Relaxed crystal structures

Y3O (R-3c), relaxed in r2SCAN:
{"group": "R-3c", "cell": {"a": 6.139, "c": 17.134}, "sites": [["Y", "18e", 0.3482, 0, 0.25], ["O", "6b", 0, 0, 0]]}

Re3C (R-3c), relaxed in r2SCAN:
{"group": "R-3c", "cell": {"a": 5.058, "c": 13.586}, "sites": [["Re", "18e", 0.318, 0, 0.25], ["C", "6b", 0, 0, 0]]}

W3N (R-3c), relaxed in r2SCAN:
{"group": "R-3c", "cell": {"a": 5.085, "c": 14.158}, "sites": [["W", "18e", 0.3245, 0, 0.25], ["N", "6b", 0, 0, 0]]}

W3C (R-3c), relaxed in r2SCAN:
{"group": "R-3c", "cell": {"a": 5.124, "c": 14.148}, "sites": [["W", "18e", 0.3226, 0, 0.25], ["C", "6b", 0, 0, 0]]}

Os3H (R-3c), relaxed in r2SCAN:
{"group": "R-3c", "cell": {"a": 4.824, "c": 13.145}, "sites": [["Os", "18e", 0.327, 0, 0.25], ["H", "6b", 0, 0, 0]]}

Re3H (R-3c), relaxed in revTPSS:
{"group": "R-3c", "cell": {"a": 4.851, "c": 13.327}, "sites": [["Re", "18e", 0.3275, 0, 0.25], ["H", "6b", 0, 0, 0]]}

Re3H (P-31m), relaxed in r2SCAN:
{"group": "P-31m", "cell": {"a": 4.871, "c": 4.464}, "sites": [["Re", "6k", 0.328, 0, 0.2625], ["H", "2c", "1/3", "2/3", 0]]}

Re3H (P-3m1), relaxed in r2SCAN:
{"group": "P-3m1", "cell": {"a": 2.811, "c": 13.398}, "sites": [["Re", "2d", "1/3", "2/3", 0.0788], ["Re", "2d", "1/3", "2/3", 0.7439], ["Re", "2d", "1/3", "2/3", 0.4148], ["H", "2c", 0, 0, 0.1697]]}
